Relaxed structures: R-3m NaInSe2(10-11) on R-3m RbTmS2(0001)

4 cells of NaInSe2(10-11) on 8 of RbTmS2(0001), with [1-210] along [11-20]; the film is strained by +0.1% and −1.4% in the plane and +0.5% along its normal. The learned potential PET-MAD placed the film on the substrate, for up to three pairs of terminations. DFT then relaxed up to 6 Å on each side of the interface, with the rest of the substrate held and the rest of the film rigid, and the same atoms of each slab alone.

The interface (28 In, 28 Na, 24 Rb, 48 S, 56 Se and 24 Tm atoms), relaxed in r2SCAN+rVV10:
208
Lattice="3.9817 -6.8965 0 13.936 3.4483 0 0 0 60.48" pbc="T T F"
Rb 5.951 -3.461 6.659
Rb 13.915 -3.461 6.659
Rb 3.96 -0.012 6.659
Rb 11.924 -0.012 6.659
S 3.979 -4.597 8.745
S 7.958 -4.599 8.727
S 11.943 -4.596 8.745
S 5.967 -1.15 8.727
S 13.931 -1.15 8.727
S 1.988 -1.148 8.745
S 9.952 -1.148 8.745
S 11.94 2.298 8.727
Tm 5.952 -5.757 10.245
Tm 3.961 -2.309 10.245
Tm 7.973 -2.294 10.214
Tm 11.924 -2.309 10.245
Tm 15.936 -2.294 10.214
Tm 9.933 1.139 10.245
Tm 5.982 1.154 10.214
Tm 13.945 1.154 10.214
S 9.94 -3.454 11.739
S 5.981 -3.44 11.738
S 13.945 -3.44 11.738
S 3.99 0.008 11.738
S 7.949 -0.006 11.739
S 11.954 0.008 11.738
S 15.913 -0.006 11.739
S 13.922 3.443 11.739
Rb 3.982 -4.598 14.061
Rb 7.963 -4.598 14.061
Rb 11.945 -4.598 14.061
Rb 1.991 -1.149 14.061
Rb 5.973 -1.149 14.061
Rb 9.954 -1.149 14.061
Rb 13.936 -1.149 14.061
Rb 11.945 2.299 14.061
S 5.973 -5.747 16.411
S 3.982 -2.299 16.411
S 7.963 -2.299 16.411
S 11.945 -2.299 16.411
S 15.927 -2.299 16.411
S 5.973 1.149 16.411
S 9.954 1.149 16.411
S 13.936 1.149 16.411
Tm 1.991 -3.448 17.864
Tm 5.973 -3.448 17.864
Tm 9.954 -3.448 17.864
Tm 13.936 -3.448 17.864
Tm 0 0 17.864
Tm 3.982 0 17.864
Tm 7.963 0 17.864
Tm 11.945 0 17.864
S 3.982 -4.598 19.317
S 7.963 -4.598 19.317
S 11.945 -4.598 19.317
S 1.991 -1.149 19.317
S 5.973 -1.149 19.317
S 9.954 -1.149 19.317
S 13.936 -1.149 19.317
S 11.945 2.299 19.317
Rb 5.973 -5.747 21.666
Rb 3.982 -2.299 21.666
Rb 7.963 -2.299 21.666
Rb 11.945 -2.299 21.666
Rb 15.927 -2.299 21.666
Rb 5.973 1.149 21.666
Rb 9.954 1.149 21.666
Rb 13.936 1.149 21.666
S 4.004 -6.882 24.032
S 5.968 -3.47 24.023
S 9.942 -3.454 24.014
S 2 -3.441 24.029
S 13.927 -3.448 24
S 3.959 0.009 24.024
S 7.975 0.008 24.012
S 11.94 -0.006 24
Tm 5.956 -1.158 25.446
Tm 11.956 2.307 25.43
Tm 3.965 -4.576 25.508
Tm 7.966 -4.595 25.491
Tm 11.933 -4.579 25.458
Tm 2 -1.172 25.508
Tm 9.963 -1.168 25.459
Tm 13.937 -1.148 25.477
S 7.959 -2.292 26.898
S 11.948 -2.295 26.901
S 15.913 -2.328 26.904
S 5.976 1.145 26.898
S 13.902 1.154 26.904
S 5.966 -5.748 26.999
S 4.003 -2.284 26.952
S 9.961 1.155 26.952
Na 7.957 -0.003 28.296
Na 13.897 3.427 28.456
Rb 13.878 -3.375 29.207
Rb 11.977 -0.083 29.207
Rb 6.065 -3.386 29.264
Rb 4.082 0.06 29.265
Se 9.494 -3.706 30.8
Se 16.589 -1.953 30.838
Se 14.563 1.554 30.838
Se 7.327 -0.36 30.995
In 4.688 -6.487 32.142
In 11.531 -4.806 32.07
In 2.698 -3.039 32.058
In 9.561 -1.395 32.07
Se 10.191 1.282 32.595
Se 12.234 -2.137 32.691
Se 5.303 -3.836 32.777
Se 3.314 -0.392 32.776
Na 8.086 -4.528 33.393
Na 15.046 -2.824 33.354
Na 13.042 0.646 33.353
Na 6.051 -1.105 33.54
Se 8.784 -1.829 34.548
Se 15.736 -0.11 34.499
Se 6.788 1.626 34.548
Se 13.733 3.331 34.55
In 4.343 -4.395 35.322
In 11.334 -2.659 35.303
In 2.354 -0.951 35.322
In 9.333 0.783 35.302
Se 6.793 -5.291 36.192
Se 13.761 -3.567 36.192
Se 4.802 -1.843 36.192
Se 11.77 -0.119 36.192
Na 7.546 -2.534 37.015
Na 14.514 -0.81 37.015
Na 5.555 0.914 37.015
Na 12.523 2.639 37.015
Se 3.321 -4.95 37.841
Se 10.29 -3.226 37.841
Se 1.331 -1.502 37.841
Se 8.299 0.223 37.841
In 5.798 -5.845 38.725
In 12.766 -4.12 38.725
In 3.807 -2.396 38.725
In 10.775 -0.672 38.725
Se 6.281 -3.288 39.61
Se 13.249 -1.564 39.61
Se 4.29 0.161 39.61
Se 11.258 1.885 39.61
Na 9.025 -3.979 40.432
Na 15.993 -2.255 40.432
Na 7.034 -0.531 40.432
Na 14.002 1.194 40.432
Se 4.801 -6.395 41.258
Se 11.769 -4.671 41.258
Se 2.81 -2.946 41.258
Se 9.778 -1.222 41.258
In 5.286 -3.841 42.142
In 12.254 -2.117 42.142
In 3.295 -0.393 42.142
In 10.263 1.331 42.142
Se 7.76 -4.733 43.027
Se 14.728 -3.009 43.027
Se 5.769 -1.284 43.027
Se 12.737 0.44 43.027
Na 8.513 -1.975 43.85
Na 15.481 -0.251 43.85
Na 6.522 1.473 43.85
Na 13.49 3.197 43.85
Se 4.289 -4.391 44.675
Se 11.257 -2.667 44.675
Se 2.298 -0.943 44.675
Se 9.266 0.781 44.675
In 6.765 -5.286 45.559
In 13.733 -3.562 45.559
In 4.774 -1.838 45.559
In 11.742 -0.114 45.559
Se 7.248 -2.729 46.444
Se 14.216 -1.005 46.444
Se 5.257 0.719 46.444
Se 12.226 2.443 46.444
Na 3.024 -5.144 47.267
Na 9.992 -3.42 47.267
Na 1.034 -1.696 47.267
Na 8.001 0.028 47.267
Se 5.768 -5.836 48.093
Se 12.736 -4.112 48.093
Se 3.777 -2.388 48.093
Se 10.745 -0.664 48.093
In 6.229 -3.286 48.986
In 13.188 -1.561 48.951
In 4.229 0.163 48.951
In 11.206 1.886 48.986
Se 15.723 -2.384 49.744
Se 6.764 -0.66 49.744
Se 8.767 -4.148 49.753
Se 13.744 1.025 49.753
Na 4.491 -6.553 50.814
Na 11.471 -4.902 50.836
Na 2.512 -3.178 50.836
Na 9.469 -1.38 50.814
Se 5.321 -3.789 51.536
Se 10.299 1.383 51.536
Se 12.265 -2.122 51.561
Se 3.306 -0.398 51.561
In 7.888 -4.598 52.231
In 14.924 -2.883 52.222
In 5.966 -1.159 52.222
In 12.865 0.574 52.231
Se 8.109 -2.222 53.395
Se 13.086 2.951 53.395
Se 14.944 -0.526 53.464
Se 5.985 1.198 53.464
Na 10.795 -3.002 53.823
Na 1.836 -1.277 53.823

The strained slab of R-3m NaInSe2(10-11) alone (28 In, 28 Na and 56 Se atoms), relaxed in r2SCAN+rVV10:
112
Lattice="3.9817 -6.8965 0 13.936 3.4483 0 0 0 38.4" pbc="T T F"
Na 6.741 -2.965 7.445
Na 11.718 2.208 7.445
Se 9.448 -3.72 7.935
Se 16.516 -1.983 7.893
Se 7.557 -0.258 7.893
Se 14.426 1.452 7.934
In 4.669 -6.525 9.11
In 11.577 -4.79 9.117
In 2.618 -3.066 9.117
In 9.646 -1.352 9.11
Se 5.27 -3.831 9.765
Se 12.216 -2.165 9.797
Se 3.258 -0.44 9.797
Se 10.248 1.341 9.765
Na 8.071 -4.572 10.507
Na 15.024 -2.781 10.489
Na 6.065 -1.056 10.487
Na 13.048 0.6 10.505
Se 8.769 -1.808 11.583
Se 15.745 -0.124 11.59
Se 6.787 1.6 11.59
Se 13.746 3.364 11.583
In 4.344 -4.396 12.389
In 11.309 -2.67 12.353
In 2.35 -0.946 12.353
In 9.322 0.776 12.389
Se 6.792 -5.291 13.25
Se 13.76 -3.566 13.25
Se 4.801 -1.842 13.25
Se 11.769 -0.118 13.25
Na 7.545 -2.533 14.073
Na 14.513 -0.809 14.073
Na 5.554 0.915 14.073
Na 12.522 2.639 14.073
Se 3.32 -4.949 14.899
Se 10.288 -3.225 14.899
Se 1.329 -1.501 14.899
Se 8.297 0.223 14.899
In 5.797 -5.844 15.783
In 12.765 -4.12 15.783
In 3.806 -2.396 15.783
In 10.774 -0.672 15.783
Se 6.28 -3.287 16.668
Se 13.248 -1.563 16.668
Se 4.289 0.161 16.668
Se 11.257 1.885 16.668
Na 9.024 -3.978 17.49
Na 15.992 -2.254 17.49
Na 7.033 -0.53 17.49
Na 14.001 1.194 17.49
Se 4.799 -6.394 18.316
Se 11.767 -4.67 18.316
Se 2.808 -2.946 18.316
Se 9.777 -1.222 18.316
In 5.285 -3.841 19.2
In 12.253 -2.117 19.2
In 3.294 -0.393 19.2
In 10.262 1.332 19.2
Se 7.759 -4.732 20.085
Se 14.727 -3.008 20.085
Se 5.768 -1.284 20.085
Se 12.736 0.44 20.085
Na 8.512 -1.975 20.907
Na 15.48 -0.251 20.907
Na 6.521 1.473 20.907
Na 13.489 3.197 20.907
Se 4.288 -4.391 21.733
Se 11.256 -2.667 21.733
Se 2.297 -0.943 21.733
Se 9.265 0.782 21.733
In 6.764 -5.286 22.617
In 13.732 -3.562 22.617
In 4.773 -1.837 22.617
In 11.741 -0.113 22.617
Se 7.247 -2.729 23.502
Se 14.215 -1.005 23.502
Se 5.256 0.72 23.502
Se 12.224 2.444 23.502
Na 3.023 -5.144 24.325
Na 9.991 -3.42 24.325
Na 1.032 -1.696 24.325
Na 8 0.028 24.325
Se 5.767 -5.836 25.15
Se 12.735 -4.112 25.15
Se 3.776 -2.388 25.15
Se 10.744 -0.663 25.15
In 6.228 -3.285 26.044
In 13.187 -1.56 26.009
In 4.228 0.164 26.009
In 11.205 1.887 26.044
Se 8.766 -4.147 26.811
Se 15.722 -2.384 26.802
Se 6.763 -0.66 26.802
Se 13.743 1.025 26.811
Na 4.49 -6.552 27.872
Na 11.47 -4.901 27.894
Na 2.511 -3.177 27.894
Na 9.467 -1.38 27.872
Se 5.32 -3.789 28.593
Se 12.264 -2.121 28.619
Se 3.305 -0.397 28.619
Se 10.297 1.383 28.593
In 7.887 -4.598 29.289
In 14.923 -2.883 29.28
In 5.964 -1.158 29.28
In 12.864 0.575 29.289
Se 8.108 -2.221 30.453
Se 14.943 -0.525 30.522
Se 5.984 1.199 30.522
Se 13.085 2.951 30.453
Na 10.794 -3.001 30.881
Na 1.835 -1.277 30.881
